Relaxed structures: GaSb/AlSb on AlSb(110)

Each layer is strained to the substrate's lattice, and an alloy is one quasirandom cell.

A superlattice of the two layers (Al8Ga8Sb16), relaxed in r2SCAN:
32
Lattice="4.3593 0 0 0 6.165 0 0 0 34.6366" pbc="T T T"
Sb 2.18 4.635 1.072
Ga 0 6.164 1.075
Sb 0 1.554 3.221
Ga 2.18 3.083 3.223
Ga 0 0 5.372
Sb 2.18 4.634 5.374
Sb 0 1.55 7.524
Ga 2.18 3.081 7.524
Sb 2.18 4.633 9.676
Ga 0 6.164 9.675
Sb 0 1.551 11.826
Ga 2.18 3.082 11.828
Ga 0 0.001 13.976
Sb 2.18 4.636 13.978
Sb 0 1.553 16.127
Ga 2.18 3.081 16.124
Sb 2.18 4.618 18.292
Al 0 6.16 18.293
Sb 0 1.535 20.473
Al 2.18 3.076 20.471
Sb 2.18 4.619 22.65
Al 0 6.16 22.652
Sb 0 1.537 24.829
Al 2.18 3.078 24.829
Sb 2.18 4.62 27.007
Al 0 6.16 27.007
Sb 0 1.537 29.186
Al 2.18 3.077 29.184
Sb 2.18 4.618 31.363
Al 0 6.159 31.365
Sb 0 1.535 33.544
Al 2.18 3.077 33.543
